Relaxed surfaces of WTi2 (I4/mmm)

Miller indices refer to the conventional cell with roughly a = 3.2 Å, c = 9.7 Å. A slab's termination, or an adsorbate's site, needn't be the most stable one. Unless it was free, the lattice is the bulk crystal's, which may come from another functional.

A (001) slab (6 Ti and 3 W atoms, net moment 2.8 μB), relaxed in r2SCAN:
9
Lattice="3.2188 0 0 0 3.2188 0 0 0 27.3246" pbc="T T F"
Ti 0 0 7.418
W 1.609 1.609 8.816
Ti 0 0 10.326
Ti 1.609 1.609 12.183
W 0 0 13.662
Ti 1.609 1.609 15.141
Ti 0 0 16.999
W 1.609 1.609 18.509
Ti 0 0 19.906

A (110) slab (10 Ti and 5 W atoms, net moment 2.5 μB), relaxed in r2SCAN:
15
Lattice="4.5521 0 0 -2.276 4.8196 0 0 0 23.8441" pbc="T T F"
W 0 0 7.519
Ti 2.276 1.458 7.478
Ti 0 3.362 7.478
Ti 0 1.488 9.608
Ti 2.276 3.332 9.608
W 2.276 0 9.686
W 0 0 11.922
Ti 2.276 1.482 11.922
Ti 0 3.338 11.922
W 2.276 0 14.158
Ti 0 1.488 14.236
Ti 2.276 3.332 14.236
W 0 0 16.325
Ti 2.276 1.458 16.366
Ti 0 3.362 16.366

A (103) slab (10 Ti and 5 W atoms, net moment 8.1 μB), relaxed in r2SCAN:
15
Lattice="3.2188 0 0 -1.6094 6.822 0 0 0 24.0254" pbc="T T F"
Ti 0 4.504 7.401
Ti 0 0.28 7.586
W 1.609 2.447 7.754
W 1.609 0.01 9.667
Ti 1.609 4.607 9.745
Ti 0 2.223 9.797
Ti 1.609 6.696 11.833
W 0 4.532 12.013
Ti 1.609 2.368 12.192
Ti 1.609 0.018 14.229
Ti 1.609 4.457 14.28
W 0 2.231 14.358
W 1.609 6.617 16.271
Ti 1.609 1.962 16.44
Ti 0 4.56 16.625

A (310) slab (22 Ti and 11 W atoms, net moment 2.8 μB), relaxed in r2SCAN:
33
Lattice="7.0093 0 0 -0.3814 6.9989 0 0 0 24.9187" pbc="T T F"
Ti 2.282 2.413 7.55
Ti 4.342 4.589 7.55
W -0.189 6.817 7.716
Ti 4.585 0.237 8.437
Ti 6.64 2.408 8.437
W 1.801 4.932 8.364
W 4.045 2.807 9.348
Ti 1.801 0.428 9.483
Ti 6.298 5.177 9.483
W 6.275 0.696 10.414
Ti 1.542 3.132 10.364
Ti 3.584 5.288 10.364
Ti 3.782 1.035 11.409
Ti 5.8 3.166 11.409
W 1.128 5.569 11.494
Ti 1.011 1.068 12.459
W 3.314 3.499 12.459
Ti 5.616 5.931 12.459
W 5.5 1.43 13.425
Ti 0.828 3.833 13.509
Ti 2.846 5.963 13.509
W 0.353 6.303 14.504
Ti 3.043 1.71 14.555
Ti 5.086 3.867 14.555
Ti 0.33 1.822 15.436
Ti 4.827 6.57 15.436
W 2.583 4.192 15.57
Ti -0.013 4.591 16.482
Ti 2.043 6.762 16.482
W 4.827 2.067 16.555
W 6.817 0.182 17.203
Ti 2.286 2.41 17.369
Ti 4.346 4.586 17.369

A (323) slab (24 Ti and 12 W atoms, net moment 4.9 μB), relaxed in r2SCAN:
36
Lattice="7.0093 0 0 1.1204 8.2823 0 0 0 24.2733" pbc="T T F"
Ti 5.294 4.029 7.539
Ti 5.386 1.004 7.595
W 6.125 6.565 7.817
W 0.721 1.723 8.342
Ti 1.08 4.431 8.313
Ti 1.517 7.365 8.268
Ti 3.236 2.464 9.125
W 3.662 5.156 9.16
Ti 4.208 7.779 9.235
W 5.576 0.153 10.024
Ti 5.969 2.845 9.95
Ti 6.245 5.699 10.073
Ti 1.048 0.853 10.751
W 1.44 3.556 10.816
Ti 1.983 6.188 10.829
Ti 3.77 1.288 11.708
Ti 3.956 4.214 11.676
W 4.437 6.897 11.759
W 6.268 1.985 12.514
Ti 6.749 4.668 12.597
Ti 6.935 7.594 12.566
Ti 1.712 2.695 13.445
W 2.256 5.326 13.457
Ti 2.647 8.029 13.522
W 4.008 0.447 14.249
Ti 4.46 3.183 14.201
Ti 4.736 6.037 14.323
Ti 6.497 1.103 15.039
W 7.043 3.726 15.113
Ti 7.469 6.419 15.148
W 2.974 7.159 15.931
Ti 2.179 1.517 16.005
Ti 2.615 4.451 15.961
W 4.58 2.318 16.456
Ti 5.411 4.853 16.734
Ti 5.319 7.878 16.678

A (111) slab (20 Ti and 10 W atoms, net moment 6.9 μB), relaxed in r2SCAN:
30
Lattice="4.5521 0 0 -2.276 9.9042 0 0 0 25.3849" pbc="T T F"
Ti 0 3.416 7.453
W 2.276 4.858 7.91
Ti 0 6.218 8.138
Ti 2.276 7.989 8.592
W 0 9.446 8.953
Ti 0 0.941 9.232
Ti 2.276 2.737 9.509
W 0 4.166 9.9
Ti 2.276 5.66 10.275
Ti 0 7.462 10.7
W 2.276 8.856 11.074
Ti 2.276 0.417 11.387
Ti 0 2.201 11.786
W 2.276 3.622 12.087
Ti 0 5.074 12.457
Ti 2.276 6.906 12.928
W 0 8.357 13.298
Ti 2.276 9.779 13.599
Ti 2.276 1.659 13.998
W 0 3.123 14.311
Ti 2.276 4.518 14.685
Ti 0 6.32 15.11
W 2.276 7.814 15.485
Ti 0 9.243 15.876
Ti 0 1.135 16.153
W 2.276 2.534 16.432
Ti 0 3.99 16.793
Ti 2.276 5.762 17.247
W 0 7.122 17.475
Ti 2.277 8.564 17.931

A (321) slab (24 Ti and 12 W atoms, net moment 3.5 μB), relaxed in r2SCAN with the first 14 atoms held:
36
Lattice="5.33 0 0 0.4704 10.5391 0 0 0 25.0985" pbc="T T F"
W 2.414 5.537 10.617
Ti 5.441 6.932 10.926
Ti 2.774 8.161 11.197
W 0.47 9.556 11.506
Ti 3.026 0.412 11.815
Ti 0.36 1.64 12.086
W 3.386 3.036 12.395
Ti 1.083 4.431 12.704
Ti 3.746 5.66 12.975
W 1.442 7.055 13.284
Ti 4.469 8.45 13.592
Ti 1.802 9.679 13.864
W 4.358 0.535 14.173
Ti 2.054 1.93 14.481
Ti 3.053 1.498 7.59
Ti 0.368 2.706 7.849
W 3.356 3.969 8.061
Ti 1.07 5.414 8.379
Ti 3.756 6.596 8.619
W 1.516 7.991 8.948
Ti 4.518 9.378 9.203
Ti 1.378 0.105 9.433
W 4.355 1.499 9.75
Ti 2.03 2.895 9.999
Ti 4.749 4.149 10.269
Ti 4.74 3.128 14.757
W 2.422 4.577 15.046
Ti 5.32 5.919 15.22
Ti 2.743 7.245 15.641
W 0.411 8.515 15.9
Ti 3.5 10.038 16.222
Ti 0.348 0.667 16.426
W 3.399 2.138 16.707
Ti 1.087 3.444 17.06
Ti 3.724 4.723 17.29
W 1.229 6.027 17.26

A (101) slab (16 Ti and 8 W atoms, net moment 8.7 μB), relaxed in r2SCAN:
24
Lattice="3.2188 0 0 0 10.1624 0 0 0 26.9523" pbc="T T F"
W 0 0.377 7.781
Ti 1.609 8.481 8.381
Ti 0 3.117 8.503
Ti 0 6.028 9.34
Ti 1.609 1.022 9.598
W 1.609 4.072 10.34
W 0 9.125 10.389
Ti 1.609 7.19 11.438
Ti 0 2.216 11.559
Ti 0 4.983 12.396
Ti 1.609 9.995 12.429
W 0 8.056 13.429
W 1.609 3.11 13.523
Ti 0 1.171 14.523
Ti 1.609 6.183 14.556
Ti 1.609 8.95 15.394
Ti 0 3.976 15.514
W 1.609 2.041 16.563
W 0 7.093 16.612
Ti 0 10.144 17.354
Ti 1.609 5.138 17.612
Ti 1.609 8.049 18.449
Ti 0 2.684 18.571
W 1.609 0.626 19.172

A (107) slab (18 Ti and 9 W atoms, net moment 11.2 μB), relaxed in r2SCAN:
27
Lattice="3.2188 0 0 -1.6094 12.2534 0 0 0 26.3103" pbc="T T F"
Ti 0 1.414 7.609
W 1.609 3.317 8.429
Ti 1.609 10.67 8.721
Ti 0 5.383 8.764
W 1.609 0.437 9.459
Ti 1.609 7.696 9.786
Ti 0 2.444 10.34
W 0 9.758 10.592
Ti 1.609 4.691 11.026
Ti 1.609 11.779 11.455
W 0 6.769 11.706
Ti 1.609 8.816 12.542
Ti 1.609 1.704 12.621
W 0 3.791 13.155
Ti 1.609 5.879 13.689
Ti 0 11.02 13.768
W 0 0.814 14.604
Ti 0 8.057 14.856
Ti 1.609 2.892 15.284
W 1.609 10.078 15.718
Ti 0 5.139 15.971
Ti 0 12.14 16.524
W 1.609 7.146 16.851
Ti 0 2.199 17.546
Ti 0 9.166 17.589
W 1.609 4.265 17.881
Ti 0 6.169 18.701

A (112) slab (10 Ti and 5 W atoms, net moment 2.4 μB), relaxed in r2SCAN:
15
Lattice="4.5521 0 0 0 5.33 0 0 0 24.2301" pbc="T T F"
Ti 0 3.254 7.508
W 2.276 4.575 8.214
Ti 0 0.432 8.772
Ti 2.276 2.072 9.405
W 0 3.348 10.019
Ti 2.276 4.757 10.71
Ti 0 1.096 11.5
W 2.276 2.414 12.115
Ti 0 3.732 12.73
Ti 2.276 0.071 13.52
W 0 1.481 14.211
Ti 2.276 2.756 14.825
Ti 0 4.397 15.458
W 2.276 0.253 16.016
Ti 0 1.575 16.722

A (213) slab (32 Ti and 16 W atoms, net moment 10.6 μB), relaxed in r2SCAN:
48
Lattice="8.3577 0 0 -2.7991 9.096 0 0 0 25.3588" pbc="T T F"
Ti 1.933 4.701 7.643
Ti -1.03 4.384 7.691
W 4.61 4.349 7.814
Ti 0.091 6.888 8.696
Ti 2.712 2.236 8.826
Ti 5.683 2.301 8.782
W 0.012 2.365 8.808
Ti 5.409 6.608 8.834
W 2.704 6.719 8.894
Ti 0.993 0.129 10.016
Ti 0.864 4.502 10.12
Ti 3.733 4.53 10.111
W 6.479 4.527 10.136
W 0.868 9.029 10.082
Ti 3.587 8.965 10.123
Ti 7.494 2.33 11.281
Ti 4.552 2.102 11.37
W 1.843 2.286 11.366
Ti -1.021 6.787 11.4
W 4.621 6.816 11.368
Ti 1.872 6.91 11.351
Ti 2.876 0.11 12.606
W -0.019 4.567 12.687
Ti 5.632 4.664 12.672
Ti 5.505 8.996 12.686
W 2.798 9.093 12.672
Ti 2.702 4.454 12.753
W 3.735 2.278 13.993
Ti 1.026 2.463 13.989
W -1.842 6.845 13.991
Ti 0.908 6.75 14.008
Ti 3.8 6.873 13.959
Ti 6.442 2.234 14.077
Ti 1.845 0.035 15.248
W 7.457 0.038 15.223
Ti 4.715 0.063 15.239
Ti -0.808 4.696 15.236
Ti 4.586 4.435 15.343
W 1.911 4.631 15.277
Ti 2.866 2.328 16.533
W 0.076 6.941 16.465
Ti 5.728 7.052 16.524
W 5.566 2.2 16.551
Ti -0.105 2.263 16.577
Ti 2.688 6.772 16.663
W 0.969 0.215 17.545
Ti 6.608 0.18 17.668
Ti 0.846 8.96 17.716

A (321) slab (24 Ti and 12 W atoms, net moment 6.2 μB), relaxed in r2SCAN:
36
Lattice="5.33 0 0 0.4704 10.5391 0 0 0 25.1355" pbc="T T F"
Ti 0.299 2.589 7.61
W 3.227 3.837 8.03
Ti 1.048 5.341 8.141
Ti 3.702 6.578 8.331
W 1.476 7.977 8.627
Ti 4.526 9.374 8.849
Ti 1.354 0.101 9.184
W 4.301 1.508 9.459
Ti 1.943 2.852 9.917
Ti 4.705 4.147 10.066
W 2.41 5.538 10.384
Ti 5.424 6.964 10.547
Ti 2.789 8.199 10.831
W 0.485 9.573 11.184
Ti 3.027 0.408 11.495
Ti 0.366 1.605 11.893
W 3.431 3.036 12.202
Ti 1.082 4.399 12.446
Ti 3.746 5.692 12.69
W 1.397 7.055 12.934
Ti 4.463 8.486 13.242
Ti 1.801 9.683 13.641
W 4.344 0.518 13.951
Ti 2.04 1.892 14.304
Ti 4.734 3.127 14.589
W 2.419 4.553 14.752
Ti 5.453 5.944 15.07
Ti 2.885 7.239 15.218
W 0.527 8.583 15.677
Ti 3.474 9.99 15.951
Ti 0.303 0.717 16.286
W 3.353 2.114 16.509
Ti 1.127 3.513 16.805
Ti 3.781 4.75 16.994
W 1.601 6.254 17.106
Ti 4.53 7.502 17.525
